Relaxed structures from a DFT study of these cases:
- the reaction SiMe2(NMe2)2 → SiMe2(NMe2)* + NMe2* (SiMe2(NMe2)2 = bis(dimethylamino)dimethylsilane) on amorphous HfO2 with 6.7 OH per nm²
- the reaction O-H* + SiMe2(NMe2)2 → O-SiMe2(NMe2)* + HNMe2 (SiMe2(NMe2)2 = bis(dimethylamino)dimethylsilane) on amorphous HfO2 with 6.7 OH per nm²
- bis(dimethylamino)dimethylsilane adsorbed on amorphous HfO2 with 6.7 OH per nm²

They can include metastable forms and reference structures, such as a clean host or a free molecule. Learned potentials proposed many of the starting structures, and made any amorphous part.

A slab (C6H32Hf28N2O63Si), relaxed in r2SCAN+rVV10 with the first 49 atoms held:
132
Lattice="11.0452 0 0 -0.3012 10.8186 0 0 0 35" pbc="T T F"
H 3.936 6.808 6
O 4.146 7.474 6.655
H 0.503 1.544 7.021
H 2.618 3.776 7.006
O 1.034 0.885 7.479
O 1.971 3.436 7.627
H 6.892 8.544 7.691
O 1.544 9.102 7.87
O 9.528 8.735 8.066
Hf 3.057 7.979 8.209
H 4.377 10.627 8.22
O 2.018 6.307 8.3
O 4.565 9.685 8.312
O 6.901 8.256 8.61
Hf -0.088 9.996 8.558
O 10.165 4.413 8.75
Hf 2.333 1.742 8.914
O 4.261 1.958 8.916
Hf 1.026 4.792 8.981
H 6.879 6.044 8.958
O 9.872 0.572 9.287
O 6.962 5.309 9.578
O 7.57 2.533 9.751
Hf 8.725 8.243 9.782
O 1.72 0.124 9.932
Hf 5.617 9.168 10.042
O 1.548 3.061 10.13
Hf 8.717 4.309 10.109
O 3.958 7.954 10.117
Hf 5.618 2.347 10.356
O 9.403 6.454 10.39
O 10.53 9.066 10.431
O 5.564 0.263 10.567
Hf 8.797 1.012 10.78
O 7.66 9.826 10.836
O 0.983 5.385 10.872
O 5.046 4.194 10.951
O 6.887 7.56 10.973
O 9.74 2.813 11.216
Hf 6.206 5.764 11.69
O 1.466 8.172 11.661
Hf 0.732 10.249 11.7
Hf -0.152 6.857 11.828
Hf 0.517 3.438 11.92
O 7.726 4.499 11.956
O 4.279 2.08 12.061
O 6.846 1.814 12.203
Hf 3.387 7.977 12.179
O 5.192 9.052 12.168
O 9.964 0.165 12.243
O 0.992 1.478 12.332
O 4.179 6.115 12.337
O 2.794 10.163 12.541
Hf 5.186 0.3 12.639
O 10.285 5.046 12.583
Hf 4.035 3.989 12.78
O 9.389 8.095 12.794
Hf 7.365 8.724 12.776
O 2.087 3.911 13.149
O 6.728 6.892 13.478
Hf 7.482 3.121 13.608
O 5.788 4.256 13.608
O 6.684 10.473 13.572
O 0.445 9.89 13.715
O 0.377 6.872 13.919
Hf 10.771 1.056 13.957
O -0.078 3.156 14.169
O 3.002 8.111 14.249
O 8.85 1.721 14.268
O 4.384 0.182 14.504
Hf 10.214 5.15 14.565
Hf 10.131 8.576 14.737
Hf 2.231 10.077 14.736
O 8.281 4.676 14.814
H 5.813 4.808 14.946
O 7.933 8.749 14.878
O 3.193 5.241 15.022
O 1.552 1.229 15.054
O 6.558 1.909 15.15
Hf 1.848 3.312 15.121
O 3.889 2.886 15.182
Hf 7.943 0.168 15.277
O 9.647 10.496 15.324
Hf 7.402 6.671 15.375
Hf 1.903 6.812 15.377
O 9.441 6.815 15.618
O 0.731 5.031 15.804
O 5.893 5.237 15.876
O 0.971 8.623 15.869
Hf 4.885 1.339 16.042
H 10.079 2.522 16.349
O 6.064 10.615 16.634
O 3.067 10.687 16.693
Hf 4.145 4.688 16.778
H 5.909 9.671 16.82
O 6.566 7.611 16.942
H 10.923 1.103 17.002
H 7.858 3.072 17.077
C 10.175 1.864 17.218
O 2.312 3.569 17.223
O 2.909 6.448 17.189
H 2.448 10.743 17.426
N 8.859 1.256 17.502
H 1.624 4.171 17.534
H 6 7.09 17.533
O 4.852 2.757 17.641
H 8.479 8.801 17.574
H 10.2 9.276 17.557
C 7.964 2.361 17.901
H 3.108 6.898 18.013
H 6.979 1.984 18.15
H 10.523 2.471 18.062
C 9.293 9.237 18.162
H 4.476 2.654 18.519
O 4.863 5.513 18.492
Si 9.088 0.061 18.85
H 8.361 2.904 18.771
H 5.606 5.088 18.926
H 9.478 8.55 18.994
H 0.501 10.244 19.038
H 6.381 10.462 19.12
H 1.247 1.128 19.286
C 0.692 0.275 19.712
C 7.19 10.743 19.796
N 10.338 0.588 19.921
H 7.199 0.843 20.307
H 10.641 2.613 20.491
H 7.294 9.959 20.549
H 1.17 0.012 20.664
C 10.167 1.686 20.85
H 9.11 1.893 21.018
H 10.62 1.446 21.821

A slab (C6H32Hf28N2O63Si), relaxed in r2SCAN+rVV10 with the first 49 atoms held:
132
Lattice="11.0452 0 0 -0.3012 10.8186 0 0 0 35" pbc="T T F"
H 3.936 6.808 6
O 4.146 7.474 6.655
H 0.503 1.544 7.021
H 2.618 3.776 7.006
O 1.034 0.885 7.479
O 1.971 3.436 7.627
H 6.892 8.544 7.691
O 1.544 9.102 7.87
O 9.528 8.735 8.066
Hf 3.057 7.979 8.209
H 4.377 10.627 8.22
O 2.018 6.307 8.3
O 4.565 9.685 8.312
O 6.901 8.256 8.61
Hf -0.088 9.996 8.558
O 10.165 4.413 8.75
Hf 2.333 1.742 8.914
O 4.261 1.958 8.916
Hf 1.026 4.792 8.981
H 6.879 6.044 8.958
O 9.872 0.572 9.287
O 6.962 5.309 9.578
O 7.57 2.533 9.751
Hf 8.725 8.243 9.782
O 1.72 0.124 9.932
Hf 5.617 9.168 10.042
O 1.548 3.061 10.13
Hf 8.717 4.309 10.109
O 3.958 7.954 10.117
Hf 5.618 2.347 10.356
O 9.403 6.454 10.39
O 10.53 9.066 10.431
O 5.564 0.263 10.567
Hf 8.797 1.012 10.78
O 7.66 9.826 10.836
O 0.983 5.385 10.872
O 5.046 4.194 10.951
O 6.887 7.56 10.973
O 9.74 2.813 11.216
Hf 6.206 5.764 11.69
O 1.466 8.172 11.661
Hf 0.732 10.249 11.7
Hf -0.152 6.857 11.828
Hf 0.517 3.438 11.92
O 7.726 4.499 11.956
O 4.279 2.08 12.061
O 6.846 1.814 12.203
Hf 3.387 7.977 12.179
O 5.192 9.052 12.168
O 9.972 0.174 12.255
O 4.18 6.125 12.347
O 1.001 1.492 12.356
Hf 5.159 0.3 12.63
O 10.29 5.045 12.599
O 2.786 10.188 12.554
Hf 7.383 8.698 12.747
Hf 4.039 3.958 12.821
O 9.409 8.103 12.798
O 2.07 3.998 13.15
O 6.75 6.897 13.474
O 6.7 10.467 13.485
Hf 7.49 3.15 13.586
O 5.813 4.312 13.601
O 0.447 9.915 13.734
O 0.388 6.88 13.924
Hf 10.781 1.069 13.989
O -0.063 3.16 14.212
O 3.001 8.121 14.247
O 8.854 1.738 14.267
O 4.464 0.08 14.529
Hf 10.243 5.157 14.584
O 3.877 2.806 14.849
O 8.3 4.707 14.821
Hf 10.148 8.613 14.754
O 7.94 8.774 14.847
Hf 2.25 10.085 14.758
H 5.814 4.885 14.933
Hf 7.889 0.152 15.148
O 1.536 1.237 15.106
O 6.539 1.905 15.05
Hf 1.877 3.334 15.115
O 3.234 5.259 15.093
Hf 7.444 6.712 15.385
Hf 1.907 6.824 15.376
O 9.615 10.533 15.397
O 9.483 6.848 15.632
O 0.773 5.032 15.824
O 5.902 5.33 15.859
O 0.988 8.642 15.87
Hf 4.839 1.442 15.962
O 3.096 10.779 16.696
O 6.18 10.815 16.691
H 10.09 1.898 16.944
H 9.076 3.359 16.854
Hf 4.193 4.854 16.858
O 6.718 7.624 17.005
H 6.035 9.915 17.026
O 2.621 3.435 17.124
O 2.927 6.584 17.207
H 8.348 1.806 17.268
H 2.752 0.098 17.397
C 9.254 2.424 17.406
O 5.235 3.007 17.413
H 6.186 3.165 17.446
H 6.142 7.142 17.617
H 0.95 1.072 17.721
H 1.941 3.592 17.857
H 3.117 7.121 17.979
H 10.536 5.054 18.389
O 4.907 5.726 18.548
C 0.862 0.984 18.809
N 9.484 2.642 18.814
H 0.986 5.902 18.756
H 0.343 0.048 19.029
H 8.176 4.301 18.974
C 0.292 5.142 19.121
H 5.553 5.249 19.075
H 1.872 0.919 19.228
N 0.994 3.862 19.261
H 7.458 2.721 19.372
C 8.374 3.324 19.445
Si -0.026 2.442 19.551
H 2.836 4.752 19.787
H -0.132 5.491 20.075
H 2.684 3.051 20.231
C 2.14 3.996 20.166
H 8.57 3.499 20.503
H 1.838 4.293 21.179
C 10.783 2.223 21.391
H 10.039 1.451 21.599
H 0.675 1.915 21.86
H 10.464 3.142 21.889

A slab (C6H32Hf28N2O63Si), relaxed in r2SCAN+rVV10 with the first 49 atoms held:
132
Lattice="11.0452 0 0 -0.3012 10.8186 0 0 0 35" pbc="T T F"
H 3.936 6.808 6
O 4.146 7.474 6.655
H 0.503 1.544 7.021
H 2.618 3.776 7.006
O 1.034 0.885 7.479
O 1.971 3.436 7.627
H 6.892 8.544 7.691
O 1.544 9.102 7.87
O 9.528 8.735 8.066
Hf 3.057 7.979 8.209
H 4.377 10.627 8.22
O 2.018 6.307 8.3
O 4.565 9.685 8.312
O 6.901 8.256 8.61
Hf -0.088 9.996 8.558
O 10.165 4.413 8.75
Hf 2.333 1.742 8.914
O 4.261 1.958 8.916
Hf 1.026 4.792 8.981
H 6.879 6.044 8.958
O 9.872 0.572 9.287
O 6.962 5.309 9.578
O 7.57 2.533 9.751
Hf 8.725 8.243 9.782
O 1.72 0.124 9.932
Hf 5.617 9.168 10.042
O 1.548 3.061 10.13
Hf 8.717 4.309 10.109
O 3.958 7.954 10.117
Hf 5.618 2.347 10.356
O 9.403 6.454 10.39
O 10.53 9.066 10.431
O 5.564 0.263 10.567
Hf 8.797 1.012 10.78
O 7.66 9.826 10.836
O 0.983 5.385 10.872
O 5.046 4.194 10.951
O 6.887 7.56 10.973
O 9.74 2.813 11.216
Hf 6.206 5.764 11.69
O 1.466 8.172 11.661
Hf 0.732 10.249 11.7
Hf -0.152 6.857 11.828
Hf 0.517 3.438 11.92
O 7.726 4.499 11.956
O 4.279 2.08 12.061
O 6.846 1.814 12.203
Hf 3.387 7.977 12.179
O 5.192 9.052 12.168
O 9.961 0.166 12.262
O 0.986 1.483 12.345
O 4.178 6.115 12.336
O 2.792 10.177 12.544
Hf 5.155 0.299 12.633
O 10.295 5.041 12.597
Hf 7.389 8.705 12.739
Hf 4.033 3.989 12.788
O 9.411 8.095 12.791
O 2.083 3.916 13.156
O 6.745 6.892 13.466
O 6.696 10.466 13.481
Hf 7.491 3.134 13.597
O 5.793 4.268 13.599
O 0.451 9.908 13.731
O 0.391 6.873 13.928
Hf 10.791 1.066 13.993
O -0.068 3.161 14.227
O 3.01 8.111 14.246
O 8.864 1.732 14.256
O 4.439 0.117 14.525
Hf 10.227 5.159 14.582
O 8.29 4.697 14.809
Hf 10.158 8.602 14.753
O 7.948 8.777 14.829
Hf 2.251 10.083 14.76
H 5.814 4.871 14.91
O 3.21 5.221 15.043
Hf 7.91 0.142 15.137
O 1.566 1.232 15.078
O 6.565 1.881 15.076
Hf 1.867 3.331 15.145
O 3.897 2.852 15.155
Hf 7.408 6.716 15.368
Hf 1.929 6.804 15.388
O 9.629 10.527 15.401
O 9.452 6.849 15.624
O 0.742 5.048 15.835
O 5.897 5.312 15.833
O 0.992 8.627 15.87
Hf 4.909 1.363 16.046
O 3.101 10.721 16.708
O 6.217 10.699 16.68
Hf 4.214 4.694 16.818
O 6.54 7.728 16.879
H 6.094 9.753 16.905
H 7.979 2.572 17.101
O 2.376 3.576 17.228
O 2.933 6.448 17.213
H 2.764 0.027 17.416
H 8.362 4.857 17.365
O 5.031 2.827 17.54
H 5.963 7.206 17.461
H 1.702 4.175 17.571
H 9.634 2.67 17.722
C 8.628 2.299 17.939
H 8.692 1.209 18
H 3.16 6.957 17.994
H 8.157 6.418 18.189
C 8.552 5.402 18.292
H 5.556 2.751 18.395
H 9.643 5.489 18.415
O 5.028 5.577 18.443
H 5.873 5.223 18.765
H 6.858 0.448 19.198
N 7.897 4.735 19.413
Si 8.006 3.009 19.545
H 5.205 0.659 19.767
N 6.375 2.405 19.829
C 6.246 0.951 19.946
H 7.435 6.491 20.471
C 7.974 5.549 20.62
H 4.495 2.745 20.689
H 5.543 4.157 20.652
H 10.125 2.899 20.827
C 5.53 3.08 20.813
H 6.529 0.589 20.944
H 9.012 5.793 20.888
H 9.203 1.409 21.01
C 9.117 2.497 20.959
H 7.521 5.036 21.469
H 5.834 2.86 21.847
H 8.747 2.844 21.926

A slab (C6H32Hf28N2O63Si), relaxed in r2SCAN+rVV10 with the first 49 atoms held:
132
Lattice="11.0452 0 0 -0.3012 10.8186 0 0 0 35" pbc="T T F"
H 3.936 6.808 6
O 4.146 7.474 6.655
H 0.503 1.544 7.021
H 2.618 3.776 7.006
O 1.034 0.885 7.479
O 1.971 3.436 7.627
H 6.892 8.544 7.691
O 1.544 9.102 7.87
O 9.528 8.735 8.066
Hf 3.057 7.979 8.209
H 4.377 10.627 8.22
O 2.018 6.307 8.3
O 4.565 9.685 8.312
O 6.901 8.256 8.61
Hf -0.088 9.996 8.558
O 10.165 4.413 8.75
Hf 2.333 1.742 8.914
O 4.261 1.958 8.916
Hf 1.026 4.792 8.981
H 6.879 6.044 8.958
O 9.872 0.572 9.287
O 6.962 5.309 9.578
O 7.57 2.533 9.751
Hf 8.725 8.243 9.782
O 1.72 0.124 9.932
Hf 5.617 9.168 10.042
O 1.548 3.061 10.13
Hf 8.717 4.309 10.109
O 3.958 7.954 10.117
Hf 5.618 2.347 10.356
O 9.403 6.454 10.39
O 10.53 9.066 10.431
O 5.564 0.263 10.567
Hf 8.797 1.012 10.78
O 7.66 9.826 10.836
O 0.983 5.385 10.872
O 5.046 4.194 10.951
O 6.887 7.56 10.973
O 9.74 2.813 11.216
Hf 6.206 5.764 11.69
O 1.466 8.172 11.661
Hf 0.732 10.249 11.7
Hf -0.152 6.857 11.828
Hf 0.517 3.438 11.92
O 7.726 4.499 11.956
O 4.279 2.08 12.061
O 6.846 1.814 12.203
Hf 3.387 7.977 12.179
O 5.192 9.052 12.168
O 9.956 0.16 12.251
O 0.985 1.473 12.333
O 4.177 6.114 12.334
O 2.791 10.161 12.545
Hf 5.196 0.304 12.642
O 10.284 5.045 12.576
Hf 4.031 3.994 12.768
O 9.388 8.094 12.792
Hf 7.369 8.73 12.775
O 2.089 3.897 13.15
O 6.722 6.898 13.474
Hf 7.475 3.108 13.619
O 5.777 4.24 13.611
O 6.685 10.472 13.587
O 0.44 9.892 13.719
O 0.374 6.87 13.914
Hf 10.767 1.053 13.963
O -0.084 3.155 14.162
O 3.002 8.109 14.249
O 8.846 1.705 14.273
O 4.382 0.197 14.499
Hf 10.208 5.15 14.555
Hf 10.131 8.578 14.739
Hf 2.237 10.075 14.729
O 8.269 4.68 14.799
O 7.943 8.755 14.876
H 5.803 4.797 14.955
O 3.189 5.229 15.022
O 1.544 1.229 15.063
Hf 1.842 3.314 15.128
O 6.558 1.898 15.159
O 3.879 2.879 15.247
Hf 7.949 0.154 15.299
Hf 7.391 6.669 15.364
Hf 1.902 6.805 15.374
O 9.663 10.5 15.379
O 9.433 6.812 15.611
O 0.721 5.037 15.797
O 5.884 5.232 15.877
O 0.962 8.61 15.866
Hf 4.883 1.32 16.065
H 9.361 3.151 16.39
H 10.715 2.008 16.609
O 6.076 10.624 16.662
O 3.076 10.659 16.683
Hf 4.132 4.671 16.789
O 6.518 7.606 16.909
H 5.957 9.682 16.885
C 9.854 2.474 17.09
O 2.278 3.59 17.226
O 2.898 6.44 17.192
H 0.283 10.523 17.289
H 7.299 2.807 17.353
H 2.444 10.723 17.406
N 8.89 1.442 17.507
H 1.598 4.207 17.526
H 5.925 7.071 17.46
O 4.839 2.765 17.635
H 10.22 3.067 17.943
H 10.232 8.513 17.914
H 3.107 6.909 18.003
C 7.755 2.165 18.108
H 8.739 7.599 18.156
C 0.438 0.138 18.278
H 0.955 1.101 18.326
H 7.008 1.456 18.461
O 4.885 5.518 18.482
H 4.941 2.739 18.587
C 9.372 8.385 18.573
Si 9.681 0.329 18.686
N 8.605 9.617 18.685
H 8.072 2.797 18.949
H 5.675 5.171 18.902
H 6.778 8.65 19.013
H 0.588 10.288 19.018
C 7.398 9.424 19.474
H 6.807 10.34 19.515
H 9.743 8.039 19.552
C 9.553 1.129 20.378
H 9.959 2.144 20.385
H 7.626 9.119 20.507
H 8.534 1.177 20.766
H 10.143 0.538 21.083

A slab (C6H32Hf28N2O63Si), relaxed in r2SCAN+rVV10 with the first 49 atoms held:
132
Lattice="11.0452 0 0 -0.3012 10.8186 0 0 0 35" pbc="T T F"
H 3.936 6.808 6
O 4.146 7.474 6.655
H 0.503 1.544 7.021
H 2.618 3.776 7.006
O 1.034 0.885 7.479
O 1.971 3.436 7.627
H 6.892 8.544 7.691
O 1.544 9.102 7.87
O 9.528 8.735 8.066
Hf 3.057 7.979 8.209
H 4.377 10.627 8.22
O 2.018 6.307 8.3
O 4.565 9.685 8.312
O 6.901 8.256 8.61
Hf -0.088 9.996 8.558
O 10.165 4.413 8.75
Hf 2.333 1.742 8.914
O 4.261 1.958 8.916
Hf 1.026 4.792 8.981
H 6.879 6.044 8.958
O 9.872 0.572 9.287
O 6.962 5.309 9.578
O 7.57 2.533 9.751
Hf 8.725 8.243 9.782
O 1.72 0.124 9.932
Hf 5.617 9.168 10.042
O 1.548 3.061 10.13
Hf 8.717 4.309 10.109
O 3.958 7.954 10.117
Hf 5.618 2.347 10.356
O 9.403 6.454 10.39
O 10.53 9.066 10.431
O 5.564 0.263 10.567
Hf 8.797 1.012 10.78
O 7.66 9.826 10.836
O 0.983 5.385 10.872
O 5.046 4.194 10.951
O 6.887 7.56 10.973
O 9.74 2.813 11.216
Hf 6.206 5.764 11.69
O 1.466 8.172 11.661
Hf 0.732 10.249 11.7
Hf -0.152 6.857 11.828
Hf 0.517 3.438 11.92
O 7.726 4.499 11.956
O 4.279 2.08 12.061
O 6.846 1.814 12.203
Hf 3.387 7.977 12.179
O 5.192 9.052 12.168
O 9.954 0.165 12.255
O 0.98 1.476 12.336
O 4.174 6.111 12.332
O 2.798 10.168 12.54
Hf 5.164 0.301 12.64
O 10.296 5.039 12.59
Hf 4.024 4.002 12.769
O 9.398 8.087 12.792
Hf 7.374 8.707 12.757
O 2.085 3.865 13.158
O 6.726 6.89 13.469
O 6.693 10.464 13.533
Hf 7.476 3.118 13.615
O 5.768 4.23 13.623
O 0.454 9.894 13.717
O 0.39 6.863 13.916
Hf 10.776 1.061 13.975
O -0.082 3.155 14.219
O 3.016 8.109 14.243
O 8.854 1.727 14.294
O 4.398 0.188 14.511
Hf 10.224 5.15 14.575
Hf 10.16 8.577 14.737
Hf 2.245 10.086 14.746
O 8.274 4.712 14.776
H 5.788 4.875 14.928
O 7.933 8.747 14.859
O 3.192 5.186 15.008
O 1.545 1.219 15.073
O 6.572 1.866 15.138
Hf 7.918 0.131 15.21
Hf 1.848 3.321 15.157
O 3.875 2.848 15.296
O 9.636 10.494 15.335
Hf 7.421 6.7 15.376
Hf 1.934 6.795 15.375
O 9.461 6.828 15.628
O 0.74 5.04 15.827
O 5.869 5.323 15.847
O 0.979 8.612 15.859
Hf 4.913 1.327 16.098
O 6.111 10.595 16.631
O 3.092 10.673 16.702
H 8.5 2.839 16.846
Hf 4.186 4.637 16.796
H 5.992 9.653 16.859
O 6.65 7.618 16.994
H 10.99 0.596 17.146
O 2.987 6.468 17.141
O 2.353 3.555 17.25
H 7.651 4.328 17.202
H 2.487 10.708 17.448
O 5.137 2.813 17.591
C 8.342 3.592 17.617
H 6.08 7.097 17.578
H 9.498 9.467 17.596
H 1.694 4.128 17.66
H 10.51 2.152 17.837
H 9.299 4.098 17.824
C 10.5 1.072 17.996
H 3.164 6.873 17.993
N 9.118 0.57 18.113
H 5.982 2.865 18.1
H 7.875 9.487 18.295
C 8.867 9.934 18.355
O 4.799 5.455 18.547
N 7.751 2.997 18.811
H 0.047 0.858 18.898
H 6.117 0.137 19.013
H 5.215 4.896 19.205
H 9.311 9.686 19.331
Si 8.222 1.404 19.38
H 7.149 4.905 19.445
C 6.699 0.46 19.876
C 7.611 4.006 19.862
H 8.578 4.309 20.287
H 6.061 1.097 20.495
H 6.652 10.395 20.465
H 10.146 2.261 20.745
H 6.984 3.637 20.678
C 9.304 1.584 20.902
H 9.711 0.614 21.199
H 8.729 1.963 21.75

A slab (C6H32Hf28N2O63Si), relaxed in r2SCAN+rVV10 with the first 49 atoms held:
132
Lattice="11.0452 0 0 -0.3012 10.8186 0 0 0 35" pbc="T T F"
H 3.936 6.808 6
O 4.146 7.474 6.655
H 0.503 1.544 7.021
H 2.618 3.776 7.006
O 1.034 0.885 7.479
O 1.971 3.436 7.627
H 6.892 8.544 7.691
O 1.544 9.102 7.87
O 9.528 8.735 8.066
Hf 3.057 7.979 8.209
H 4.377 10.627 8.22
O 2.018 6.307 8.3
O 4.565 9.685 8.312
O 6.901 8.256 8.61
Hf -0.088 9.996 8.558
O 10.165 4.413 8.75
Hf 2.333 1.742 8.914
O 4.261 1.958 8.916
Hf 1.026 4.792 8.981
H 6.879 6.044 8.958
O 9.872 0.572 9.287
O 6.962 5.309 9.578
O 7.57 2.533 9.751
Hf 8.725 8.243 9.782
O 1.72 0.124 9.932
Hf 5.617 9.168 10.042
O 1.548 3.061 10.13
Hf 8.717 4.309 10.109
O 3.958 7.954 10.117
Hf 5.618 2.347 10.356
O 9.403 6.454 10.39
O 10.53 9.066 10.431
O 5.564 0.263 10.567
Hf 8.797 1.012 10.78
O 7.66 9.826 10.836
O 0.983 5.385 10.872
O 5.046 4.194 10.951
O 6.887 7.56 10.973
O 9.74 2.813 11.216
Hf 6.206 5.764 11.69
O 1.466 8.172 11.661
Hf 0.732 10.249 11.7
Hf -0.152 6.857 11.828
Hf 0.517 3.438 11.92
O 7.726 4.499 11.956
O 4.279 2.08 12.061
O 6.846 1.814 12.203
Hf 3.387 7.977 12.179
O 5.192 9.052 12.168
O 9.966 0.159 12.254
O 0.986 1.478 12.338
O 4.175 6.114 12.33
Hf 5.151 0.299 12.639
O 10.295 5.04 12.595
O 2.801 10.178 12.552
Hf 7.384 8.699 12.744
Hf 4.028 4.001 12.769
O 9.408 8.093 12.789
O 2.089 3.875 13.156
O 6.742 6.884 13.469
O 6.69 10.46 13.487
Hf 7.483 3.126 13.605
O 5.775 4.245 13.611
O 0.459 9.905 13.728
O 0.391 6.869 13.92
Hf 10.791 1.061 13.982
O 8.862 1.722 14.243
O -0.071 3.156 14.216
O 3.019 8.111 14.244
O 4.433 0.166 14.535
Hf 10.222 5.154 14.581
Hf 10.162 8.595 14.748
O 8.282 4.691 14.817
O 7.943 8.766 14.833
Hf 2.257 10.093 14.761
H 5.8 4.876 14.922
O 3.197 5.196 15.016
Hf 7.915 0.133 15.141
O 1.564 1.226 15.077
O 6.575 1.872 15.099
Hf 1.859 3.328 15.156
O 3.893 2.853 15.287
Hf 7.414 6.711 15.381
Hf 1.93 6.803 15.375
O 9.633 10.514 15.38
O 9.457 6.842 15.621
O 0.74 5.042 15.824
O 5.877 5.324 15.84
O 0.994 8.621 15.863
Hf 4.94 1.349 16.103
O 3.118 10.699 16.716
O 6.234 10.681 16.696
H 10.29 2.216 16.784
H 8.723 3.058 16.838
Hf 4.188 4.664 16.799
O 6.582 7.702 16.917
H 6.128 9.739 16.944
H 8.835 1.319 17.213
O 2.355 3.565 17.248
O 2.941 6.45 17.171
C 9.339 2.301 17.326
H 6.007 7.186 17.503
H 2.508 10.759 17.455
O 5.125 2.843 17.59
H 1.681 4.131 17.644
H 7.677 4.927 17.65
H 3.161 6.914 17.982
H 9.2 5.613 18.249
H 5.801 2.921 18.31
O 4.891 5.557 18.478
C 8.244 5.179 18.552
N 9.566 2.593 18.717
H 0.356 1.586 18.821
H 5.6 5.115 18.947
H 7.478 0.963 19.129
H 7.687 5.958 19.079
H 10.012 0.601 19.309
C 10.437 1.616 19.343
Si 8.513 3.645 19.57
N 6.924 2.886 19.795
H 5.879 1.062 19.865
C 6.909 1.429 19.932
H 10.624 1.874 20.385
H 5.024 3.26 20.642
C 6.077 3.499 20.82
H 6.176 4.587 20.812
H 7.318 1.093 20.898
H 10.292 4.391 21.121
C 9.265 4.034 21.233
H 8.697 4.822 21.734
H 6.342 3.153 21.83
H 9.28 3.17 21.902

A slab (C4H25Hf28NO63Si), relaxed in r2SCAN+rVV10 with the first 49 atoms held:
122
Lattice="11.0452 0 0 -0.3012 10.8186 0 0 0 35" pbc="T T F"
H 3.936 6.808 6
O 4.146 7.474 6.655
H 0.503 1.544 7.021
H 2.618 3.776 7.006
O 1.034 0.885 7.479
O 1.971 3.436 7.627
H 6.892 8.544 7.691
O 1.544 9.102 7.87
O 9.528 8.735 8.066
Hf 3.057 7.979 8.209
H 4.377 10.627 8.22
O 2.018 6.307 8.3
O 4.565 9.685 8.312
O 6.901 8.256 8.61
Hf -0.088 9.996 8.558
O 10.165 4.413 8.75
Hf 2.333 1.742 8.914
O 4.261 1.958 8.916
Hf 1.026 4.792 8.981
H 6.879 6.044 8.958
O 9.872 0.572 9.287
O 6.962 5.309 9.578
O 7.57 2.533 9.751
Hf 8.725 8.243 9.782
O 1.72 0.124 9.932
Hf 5.617 9.168 10.042
O 1.548 3.061 10.13
Hf 8.717 4.309 10.109
O 3.958 7.954 10.117
Hf 5.618 2.347 10.356
O 9.403 6.454 10.39
O 10.53 9.066 10.431
O 5.564 0.263 10.567
Hf 8.797 1.012 10.78
O 7.66 9.826 10.836
O 0.983 5.385 10.872
O 5.046 4.194 10.951
O 6.887 7.56 10.973
O 9.74 2.813 11.216
Hf 6.206 5.764 11.69
O 1.466 8.172 11.661
Hf 0.732 10.249 11.7
Hf -0.152 6.857 11.828
Hf 0.517 3.438 11.92
O 7.726 4.499 11.956
O 4.279 2.08 12.061
O 6.846 1.814 12.203
Hf 3.387 7.977 12.179
O 5.192 9.052 12.168
O 9.967 0.168 12.248
O 0.988 1.482 12.339
O 4.163 6.113 12.324
Hf 5.184 0.302 12.647
O 10.291 5.039 12.585
O 2.795 10.181 12.559
Hf 4.023 3.997 12.765
O 9.39 8.092 12.802
Hf 7.36 8.695 12.781
O 2.078 3.897 13.154
O 6.717 6.884 13.473
Hf 7.478 3.129 13.594
O 5.781 4.262 13.575
O 6.691 10.459 13.558
O 0.448 9.897 13.72
O 0.394 6.867 13.908
Hf 10.776 1.056 13.97
O -0.087 3.151 14.212
O 3.005 8.108 14.248
O 8.848 1.72 14.279
O 4.449 0.092 14.549
Hf 10.228 5.151 14.567
Hf 10.139 8.582 14.738
O 8.286 4.693 14.806
Hf 2.237 10.074 14.754
H 5.761 4.869 14.876
O 7.919 8.735 14.899
O 6.512 1.887 15.031
O 3.179 5.229 15.01
O 1.549 1.231 15.067
Hf 1.844 3.326 15.136
Hf 7.923 0.179 15.239
O 3.888 2.883 15.196
O 9.625 10.496 15.337
Hf 7.451 6.65 15.402
Hf 1.908 6.812 15.376
O 9.492 6.821 15.618
O 0.735 5.036 15.819
O 5.851 5.285 15.807
O 0.979 8.629 15.862
Hf 4.878 1.358 16.035
H 9.216 3.094 16.701
O 3.05 10.749 16.707
Hf 4.165 4.704 16.772
O 6.5 0.092 16.915
H 10.834 1.42 17.233
H 7.529 2.911 17.159
O 2.343 3.569 17.222
O 2.938 6.464 17.18
O 6.879 7.285 17.164
H 2.697 0.071 17.396
N 8.758 1.213 17.523
C 8.549 2.667 17.455
O 4.983 2.828 17.569
H 1.663 4.152 17.581
H 6.166 6.863 17.667
C 10.141 0.945 17.934
H 10.051 10.697 17.918
H 3.152 6.937 17.987
H 8.387 8.923 18.157
Si 7.45 0.268 18.255
H 8.769 3.147 18.419
H 5.03 2.77 18.524
O 4.9 5.509 18.491
H 10.344 1.345 18.937
H 5.66 5.121 18.93
C 7.868 9.518 18.908
H 7.072 8.878 19.293
H 6.669 2.24 19.587
H 5.523 0.885 19.701
C 6.582 1.154 19.654
H 8.556 9.746 19.728
H 7.031 0.852 20.603
